Relaxed structures from a DFT study of interstitial F at the 30° Shockley partial in Ge (Fd-3m)

They can include metastable forms and reference structures, such as a clean host or a free molecule. Learned potentials proposed many of the starting structures, and made any amorphous part.

The defect in the dipole's cell (FGe576, charge -1), relaxed in r2SCAN:
577
Lattice="21.4749 -19.7064 0.976 20.3655 19.7064 -0.8394 0 0 16.0607" pbc="T T T"
Ge 12.517 9.417 -0.332
Ge 28.774 10.248 -0.289
Ge 17.225 6.142 -0.158
Ge 26.493 6.965 -0.195
Ge 26.473 9.414 -0.201
Ge 14.856 10.23 -0.206
Ge 14.887 12.699 -0.182
Ge 21.942 2.859 -0.053
Ge 17.279 3.684 -0.088
Ge 24.243 3.685 -0.083
Ge 24.189 6.139 -0.139
Ge 19.545 6.958 -0.131
Ge 19.527 9.416 -0.144
Ge 21.846 10.235 -0.143
Ge 21.856 12.692 -0.113
Ge 17.226 13.513 -0.116
Ge 24.17 13.514 -0.143
Ge 24.209 15.971 -0.074
Ge 17.293 15.973 -0.031
Ge 19.63 16.807 -0.012
Ge 19.75 -0.417 0.083
Ge 15.198 0.404 0.078
Ge 22.051 0.404 0.055
Ge 12.933 -0.431 0.164
Ge 12.97 -2.901 0.292
Ge 26.878 -2.871 0.263
Ge 29.329 -6.957 0.424
Ge 10.747 -6.301 0.459
Ge 31.666 -6.103 0.539
Ge 10.741 -3.895 0.461
Ge 31.674 -3.611 0.478
Ge 8.412 -7.026 0.579
Ge 6.143 -2.894 0.702
Ge 34.044 -2.842 0.897
Ge 6.201 -0.411 0.871
Ge 3.945 0.427 0.969
Ge 41.317 -0.43 1.117
Ge 39.041 0.417 1.184
Ge 4.23 2.884 1.19
Ge 34.271 -0.389 1.348
Ge 6.598 3.684 1.27
Ge 6.647 6.15 1.364
Ge 34.566 3.778 1.495
Ge 34.587 6.216 1.539
Ge 8.996 6.935 1.581
Ge 11.348 10.262 1.649
Ge 32.261 3.013 1.724
Ge 29.943 7.041 1.686
Ge 29.938 9.472 1.702
Ge 9.597 -0.652 1.797
Ge 11.436 2.806 1.757
Ge 13.754 3.666 1.843
Ge 13.712 6.131 1.753
Ge 27.659 6.165 1.805
Ge 16.041 6.954 1.835
Ge 16.034 9.417 1.813
Ge 25.313 10.23 1.817
Ge 25.315 12.679 1.844
Ge 18.458 2.862 1.942
Ge 25.408 2.869 1.928
Ge 20.768 3.681 1.944
Ge 27.697 3.712 1.862
Ge 20.712 6.137 1.885
Ge 23.024 6.957 1.871
Ge 23.003 9.411 1.86
Ge 18.361 10.233 1.863
Ge 18.383 12.693 1.892
Ge 20.707 13.515 1.908
Ge 30.085 -0.4 2.024
Ge 25.521 0.413 2.032
Ge 20.763 15.973 1.985
Ge 23.083 16.805 1.961
Ge 16.286 -0.42 2.137
Ge 23.231 -0.42 2.066
Ge 11.748 0.382 2.146
Ge 18.585 0.408 2.09
Ge 18.774 -16.816 2.19
Ge 21.092 -15.985 2.166
Ge 21.142 -13.527 2.243
Ge 21.063 -3.692 2.205
Ge 16.42 -2.875 2.226
Ge 23.372 -2.874 2.208
Ge 16.528 -12.681 2.305
Ge 23.467 -12.71 2.259
Ge 16.526 -10.233 2.331
Ge 23.481 -10.249 2.289
Ge 18.838 -9.418 2.288
Ge 25.809 -9.436 2.339
Ge 18.812 -6.964 2.277
Ge 25.798 -6.972 2.318
Ge 14.173 -6.161 2.349
Ge 21.125 -6.147 2.265
Ge 14.128 -3.709 2.296
Ge 28.079 -3.685 2.311
Ge 32.237 0.649 2.342
Ge 28.126 -6.15 2.402
Ge 9.582 -3.008 2.435
Ge 30.397 -2.826 2.403
Ge 30.494 -10.286 2.51
Ge 11.894 -9.451 2.457
Ge 11.882 -7.014 2.481
Ge 32.847 -6.96 2.579
Ge 7.256 -6.216 2.607
Ge 7.278 -3.778 2.654
Ge 35.195 -6.169 2.789
Ge 7.569 0.374 2.8
Ge 35.25 -3.702 2.881
Ge 37.616 -2.899 2.959
Ge 2.849 -0.43 2.976
Ge 0.573 0.416 3.036
Ge 37.901 -0.44 3.168
Ge 35.645 0.406 3.262
Ge 7.798 2.823 3.259
Ge 35.703 2.889 3.443
Ge 10.175 6.073 3.624
Ge 33.428 7.021 3.565
Ge 10.169 3.578 3.693
Ge 31.094 3.895 3.688
Ge 31.091 6.302 3.689
Ge 12.51 6.932 3.734
Ge 12.518 9.415 3.684
Ge 28.779 10.259 3.734
Ge 26.495 6.978 3.819
Ge 26.474 9.427 3.816
Ge 14.855 10.233 3.808
Ge 14.882 12.703 3.831
Ge 14.951 2.853 3.894
Ge 28.866 2.896 3.857
Ge 17.273 3.677 3.932
Ge 24.243 3.69 3.931
Ge 17.219 6.137 3.861
Ge 24.192 6.144 3.877
Ge 19.541 6.955 3.888
Ge 19.527 9.415 3.873
Ge 21.847 10.234 3.875
Ge 21.864 12.693 3.903
Ge 17.22 13.513 3.902
Ge 24.181 13.514 3.873
Ge 24.23 15.973 3.94
Ge 28.898 0.425 3.991
Ge 21.943 2.863 3.962
Ge 17.282 15.974 3.986
Ge 19.616 16.806 4.007
Ge 19.78 -0.415 4.09
Ge 26.633 -0.416 4.074
Ge 15.075 0.401 4.129
Ge 22.071 0.408 4.065
Ge 22.226 -16.819 4.162
Ge 17.639 -15.977 4.218
Ge 24.562 -15.99 4.185
Ge 17.591 -3.695 4.233
Ge 24.552 -3.698 4.237
Ge 19.892 -2.87 4.202
Ge 12.768 -0.457 4.243
Ge 17.674 -13.52 4.29
Ge 24.621 -13.529 4.269
Ge 19.989 -12.7 4.26
Ge 26.96 -12.719 4.337
Ge 19.994 -10.243 4.291
Ge 15.368 -9.417 4.348
Ge 22.314 -9.428 4.294
Ge 15.345 -6.969 4.343
Ge 22.292 -6.97 4.281
Ge 24.613 -6.156 4.309
Ge 17.65 -6.148 4.287
Ge 12.972 -2.902 4.315
Ge 26.865 -2.865 4.277
Ge 13.068 -10.256 4.43
Ge 26.986 -10.249 4.359
Ge 29.336 -6.954 4.435
Ge 29.325 -9.437 4.488
Ge 10.699 -6.166 4.486
Ge 31.674 -6.098 4.544
Ge 10.683 -3.705 4.494
Ge 31.691 -3.605 4.468
Ge 8.403 -7.007 4.602
Ge 6.188 -2.928 4.711
Ge 6.401 -0.462 4.826
Ge 34.08 -2.864 4.887
Ge 4.099 0.405 4.946
Ge 32.311 0.642 4.924
Ge 34.456 -0.427 5.23
Ge 41.251 -0.43 5.159
Ge 38.976 0.416 5.221
Ge 4.253 2.874 5.197
Ge 6.612 3.675 5.268
Ge 6.657 6.145 5.369
Ge 34.589 3.787 5.467
Ge 34.595 6.223 5.543
Ge 32.295 3.001 5.583
Ge 9.002 6.934 5.591
Ge 29.938 7.045 5.721
Ge 29.937 9.474 5.731
Ge 11.347 10.264 5.662
Ge 11.404 2.79 5.788
Ge 13.701 6.12 5.774
Ge 27.654 6.168 5.819
Ge 16.029 9.415 5.828
Ge 25.311 10.227 5.838
Ge 30.255 -0.374 5.905
Ge 25.403 2.871 5.944
Ge 13.736 3.65 5.865
Ge 27.692 3.716 5.854
Ge 20.714 6.137 5.901
Ge 16.033 6.949 5.852
Ge 23.026 6.956 5.887
Ge 23.002 9.409 5.878
Ge 18.359 10.232 5.878
Ge 18.383 12.693 5.906
Ge 25.309 12.675 5.869
Ge 20.709 13.516 5.92
Ge 18.464 2.862 5.957
Ge 20.772 3.682 5.961
Ge 20.766 15.976 5.995
Ge 23.09 16.808 5.969
Ge 16.323 -0.421 6.107
Ge 23.204 -0.42 6.1
Ge 18.612 0.409 6.081
Ge 25.486 0.415 6.064
Ge 18.764 -16.817 6.205
Ge 21.085 -15.984 6.185
Ge 21.06 -3.692 6.222
Ge 16.425 -2.876 6.234
Ge 23.368 -2.874 6.224
Ge 21.137 -13.525 6.26
Ge 16.535 -12.677 6.311
Ge 23.462 -12.704 6.277
Ge 16.529 -10.229 6.343
Ge 23.482 -10.243 6.304
Ge 18.839 -9.416 6.305
Ge 18.811 -6.963 6.297
Ge 25.806 -6.964 6.33
Ge 21.123 -6.148 6.282
Ge 14.135 -3.713 6.318
Ge 28.099 -3.667 6.313
Ge 11.578 0.359 6.271
Ge 11.895 -9.455 6.44
Ge 25.812 -9.429 6.355
Ge 11.887 -7.02 6.443
Ge 14.179 -6.164 6.357
Ge 28.138 -6.138 6.41
Ge 30.428 -2.805 6.391
Ge 30.495 -10.287 6.523
Ge 32.842 -6.958 6.592
Ge 7.248 -6.222 6.64
Ge 9.549 -2.997 6.587
Ge 7.256 -3.786 6.71
Ge 35.19 -6.173 6.807
Ge 35.245 -3.707 6.898
Ge 2.893 -0.424 6.939
Ge 7.391 0.412 6.927
Ge 37.602 -2.896 6.979
Ge 0.603 0.415 7.014
Ge 37.803 -0.429 7.206
Ge 9.53 -0.646 7.263
Ge 35.526 0.448 7.278
Ge 7.763 2.845 7.293
Ge 35.677 2.915 7.448
Ge 31.127 3.764 7.632
Ge 10.166 6.08 7.644
Ge 33.432 7.027 7.57
Ge 10.151 3.587 7.716
Ge 31.127 6.21 7.673
Ge 12.515 9.419 7.699
Ge 12.504 6.936 7.751
Ge 26.493 6.966 7.839
Ge 26.473 9.414 7.834
Ge 14.854 10.234 7.825
Ge 28.774 10.248 7.758
Ge 14.883 12.704 7.847
Ge 29.005 0.452 7.89
Ge 14.965 2.852 7.906
Ge 28.858 2.903 7.851
Ge 17.279 3.685 7.945
Ge 24.244 3.686 7.95
Ge 17.224 6.143 7.875
Ge 24.189 6.139 7.897
Ge 19.545 6.959 7.902
Ge 19.527 9.417 7.889
Ge 21.845 10.235 7.891
Ge 21.855 12.693 7.921
Ge 17.221 13.518 7.916
Ge 24.169 13.514 7.891
Ge 26.718 -0.417 8.035
Ge 21.942 2.859 7.981
Ge 17.285 15.981 8
Ge 24.208 15.971 7.96
Ge 19.623 16.809 8.02
Ge 19.75 -0.417 8.123
Ge 15.198 0.404 8.112
Ge 22.05 0.405 8.1
Ge 22.231 -16.82 8.172
Ge 17.628 -15.977 8.233
Ge 24.569 -15.993 8.191
Ge 24.561 -3.692 8.248
Ge 19.888 -2.871 8.22
Ge 12.934 -0.431 8.197
Ge 17.667 -13.519 8.303
Ge 24.624 -13.532 8.277
Ge 19.985 -12.701 8.276
Ge 26.964 -12.727 8.347
Ge 19.995 -10.243 8.306
Ge 22.315 -9.426 8.309
Ge 22.298 -6.967 8.294
Ge 24.62 -6.152 8.321
Ge 17.641 -6.146 8.304
Ge 17.585 -3.692 8.251
Ge 12.97 -2.901 8.324
Ge 26.882 -2.868 8.281
Ge 26.986 -10.255 8.372
Ge 13.052 -10.235 8.443
Ge 15.363 -9.422 8.363
Ge 15.335 -6.973 8.361
Ge 29.331 -6.955 8.448
Ge 29.324 -9.439 8.501
Ge 10.748 -6.301 8.492
Ge 10.741 -3.895 8.493
Ge 31.676 -3.609 8.472
Ge 8.413 -7.027 8.62
Ge 31.668 -6.102 8.56
Ge 6.143 -2.894 8.736
Ge 34.055 -2.879 8.902
Ge 6.201 -0.411 8.908
Ge 3.945 0.427 9.007
Ge 34.359 -0.429 9.247
Ge 41.279 -0.426 9.153
Ge 38.987 0.417 9.213
Ge 4.229 2.884 9.223
Ge 6.597 3.684 9.302
Ge 6.646 6.15 9.394
Ge 34.588 3.79 9.492
Ge 32.27 3.068 9.649
Ge 34.592 6.226 9.555
Ge 8.995 6.937 9.611
Ge 32.203 0.642 9.708
Ge 29.966 6.995 9.714
Ge 29.95 9.439 9.736
Ge 11.345 10.266 9.679
Ge 9.599 -0.652 9.83
Ge 11.436 2.807 9.789
Ge 13.711 6.133 9.785
Ge 27.669 6.158 9.833
Ge 16.031 9.421 9.845
Ge 30.041 -0.436 9.947
Ge 13.754 3.667 9.874
Ge 27.709 3.705 9.876
Ge 20.712 6.136 9.918
Ge 16.039 6.957 9.866
Ge 23.025 6.956 9.904
Ge 23.003 9.41 9.893
Ge 18.359 10.236 9.894
Ge 25.314 10.228 9.851
Ge 18.378 12.698 9.923
Ge 25.316 12.678 9.877
Ge 20.703 13.518 9.939
Ge 18.459 2.861 9.975
Ge 25.42 2.863 9.956
Ge 20.77 3.681 9.977
Ge 20.757 15.976 10.017
Ge 23.078 16.806 9.993
Ge 23.264 -0.418 10.099
Ge 18.586 0.407 10.126
Ge 25.571 0.409 10.058
Ge 18.759 -16.817 10.217
Ge 21.083 -15.988 10.196
Ge 21.068 -3.69 10.235
Ge 23.381 -2.873 10.238
Ge 16.286 -0.421 10.171
Ge 11.749 0.383 10.178
Ge 21.136 -13.529 10.273
Ge 16.534 -12.678 10.328
Ge 23.463 -12.711 10.289
Ge 23.48 -10.25 10.319
Ge 18.84 -9.416 10.318
Ge 18.815 -6.963 10.307
Ge 25.798 -6.973 10.346
Ge 21.128 -6.146 10.295
Ge 14.128 -3.712 10.327
Ge 28.082 -3.688 10.332
Ge 16.42 -2.876 10.257
Ge 16.528 -10.23 10.358
Ge 25.809 -9.437 10.369
Ge 14.174 -6.165 10.38
Ge 28.128 -6.154 10.428
Ge 30.408 -2.843 10.41
Ge 30.492 -10.284 10.539
Ge 11.897 -9.459 10.486
Ge 11.883 -7.02 10.512
Ge 9.582 -3.009 10.467
Ge 32.841 -6.955 10.609
Ge 7.256 -6.217 10.643
Ge 7.279 -3.778 10.688
Ge 35.19 -6.169 10.822
Ge 7.573 0.375 10.831
Ge 35.245 -3.701 10.914
Ge 37.602 -2.892 10.992
Ge 2.832 -0.429 11.008
Ge 0.548 0.416 11.067
Ge 37.81 -0.424 11.201
Ge 35.529 0.442 11.302
Ge 7.798 2.825 11.29
Ge 35.672 2.915 11.476
Ge 33.44 7.006 11.594
F 32.267 0.54 11.665
Ge 10.168 3.581 11.723
Ge 31.115 3.792 11.716
Ge 10.174 6.075 11.655
Ge 31.122 6.228 11.719
Ge 12.516 9.419 11.715
Ge 12.509 6.935 11.764
Ge 26.504 6.968 11.85
Ge 26.479 9.419 11.846
Ge 14.852 10.238 11.841
Ge 28.788 10.239 11.764
Ge 14.95 2.853 11.924
Ge 28.861 2.89 11.887
Ge 17.217 6.137 11.891
Ge 24.199 6.139 11.907
Ge 19.539 6.956 11.917
Ge 19.526 9.415 11.902
Ge 21.845 10.235 11.904
Ge 14.877 12.71 11.867
Ge 21.862 12.694 11.932
Ge 17.215 13.52 11.934
Ge 24.18 13.515 11.902
Ge 28.996 0.437 12.012
Ge 21.951 2.86 11.992
Ge 17.272 3.677 11.962
Ge 24.253 3.684 11.961
Ge 17.273 15.983 12.02
Ge 24.229 15.973 11.969
Ge 19.608 16.809 12.039
Ge 19.793 -0.416 12.12
Ge 26.708 -0.42 12.107
Ge 22.091 0.406 12.095
Ge 22.217 -16.819 12.193
Ge 17.626 -15.98 12.25
Ge 24.556 -15.99 12.216
Ge 19.895 -2.871 12.232
Ge 15.073 0.401 12.159
Ge 17.666 -13.52 12.32
Ge 24.618 -13.53 12.299
Ge 19.984 -12.703 12.291
Ge 19.993 -10.243 12.321
Ge 22.313 -9.428 12.324
Ge 22.294 -6.969 12.31
Ge 17.651 -6.151 12.317
Ge 24.617 -6.155 12.339
Ge 17.593 -3.697 12.263
Ge 24.562 -3.695 12.267
Ge 12.972 -2.904 12.346
Ge 26.883 -2.873 12.308
Ge 12.767 -0.458 12.273
Ge 26.957 -12.719 12.368
Ge 26.984 -10.25 12.39
Ge 15.368 -9.424 12.378
Ge 15.345 -6.974 12.373
Ge 13.068 -10.267 12.46
Ge 29.323 -9.437 12.519
Ge 29.333 -6.953 12.466
Ge 10.7 -6.171 12.516
Ge 10.684 -3.709 12.525
Ge 31.68 -3.598 12.502
Ge 8.408 -7.021 12.631
Ge 31.671 -6.095 12.578
Ge 6.186 -2.925 12.74
Ge 34.07 -2.878 12.932
Ge 6.399 -0.46 12.852
Ge 4.098 0.406 12.97
Ge 41.211 -0.424 13.187
Ge 4.252 2.875 13.225
Ge 38.918 0.42 13.259
Ge 6.611 3.676 13.297
Ge 34.498 -0.457 13.362
Ge 6.656 6.146 13.399
Ge 34.599 3.799 13.53
Ge 32.339 0.633 13.62
Ge 34.599 6.233 13.587
Ge 9.001 6.935 13.622
Ge 32.293 3.063 13.724
Ge 11.346 10.266 13.694
Ge 11.404 2.79 13.818
Ge 13.7 6.121 13.804
Ge 29.961 7 13.753
Ge 29.948 9.443 13.756
Ge 13.736 3.65 13.894
Ge 27.702 3.706 13.9
Ge 20.715 6.136 13.928
Ge 27.663 6.158 13.852
Ge 16.032 6.949 13.882
Ge 23.027 6.955 13.914
Ge 16.029 9.415 13.857
Ge 23.002 9.408 13.905
Ge 18.358 10.232 13.906
Ge 25.312 10.225 13.865
Ge 18.383 12.694 13.933
Ge 25.31 12.673 13.896
Ge 20.708 13.517 13.948
Ge 18.464 2.861 13.985
Ge 25.412 2.864 13.976
Ge 20.774 3.681 13.988
Ge 20.767 15.976 14.022
Ge 23.089 16.809 13.997
Ge 16.323 -0.423 14.134
Ge 23.236 -0.421 14.126
Ge 30.167 -0.414 14.07
Ge 18.613 0.408 14.105
Ge 25.532 0.409 14.097
Ge 18.747 -16.816 14.241
Ge 21.074 -15.987 14.215
Ge 21.131 -13.527 14.291
Ge 16.539 -12.675 14.348
Ge 23.457 -12.707 14.307
Ge 23.478 -10.246 14.335
Ge 18.84 -9.415 14.336
Ge 18.813 -6.962 14.327
Ge 21.125 -6.147 14.313
Ge 14.135 -3.715 14.347
Ge 21.064 -3.691 14.252
Ge 16.425 -2.878 14.263
Ge 23.375 -2.875 14.255
Ge 11.578 0.359 14.3
Ge 16.53 -10.228 14.377
Ge 25.808 -9.434 14.386
Ge 25.801 -6.97 14.363
Ge 14.179 -6.168 14.387
Ge 28.132 -6.15 14.446
Ge 28.091 -3.683 14.356
Ge 11.897 -9.463 14.471
Ge 11.887 -7.026 14.473
Ge 30.424 -2.844 14.453
Ge 30.494 -10.285 14.554
Ge 32.84 -6.954 14.629
Ge 9.549 -2.997 14.616
Ge 7.248 -6.223 14.663
Ge 7.256 -3.787 14.735
Ge 35.187 -6.168 14.849
Ge 35.235 -3.699 14.954
Ge 37.596 -2.893 15.021
Ge 2.892 -0.424 14.958
Ge 0.603 0.417 15.028
Ge 7.39 0.413 14.953
Ge 9.529 -0.646 15.29
Ge 37.796 -0.428 15.286
Ge 7.763 2.846 15.322
Ge 35.515 0.447 15.43
Ge 35.675 2.919 15.514
Ge 33.43 7.027 15.618
Ge 10.15 3.587 15.746
Ge 10.166 6.079 15.674
Ge 31.125 6.212 15.748
Ge 31.126 3.767 15.772
Ge 12.504 6.935 15.781
Ge 14.965 2.852 15.935
Ge 28.855 2.901 15.909
Ge 28.994 0.451 16.042
Ge 26.712 -0.419 16.111
Ge 22.231 -16.819 16.199
Ge 24.568 -15.993 16.218
Ge 19.888 -2.871 16.249
Ge 17.627 -15.977 16.276
Ge 17.667 -13.519 16.343
Ge 24.624 -13.532 16.306
Ge 19.984 -12.702 16.31
Ge 19.995 -10.244 16.338
Ge 22.314 -9.427 16.341
Ge 22.296 -6.968 16.326
Ge 17.641 -6.147 16.334
Ge 17.585 -3.692 16.28
Ge 24.559 -3.694 16.282
Ge 26.964 -12.728 16.377
Ge 26.986 -10.256 16.403
Ge 15.363 -9.423 16.396
Ge 15.335 -6.974 16.392
Ge 24.618 -6.154 16.354
Ge 13.052 -10.235 16.479
Ge 29.323 -9.44 16.534
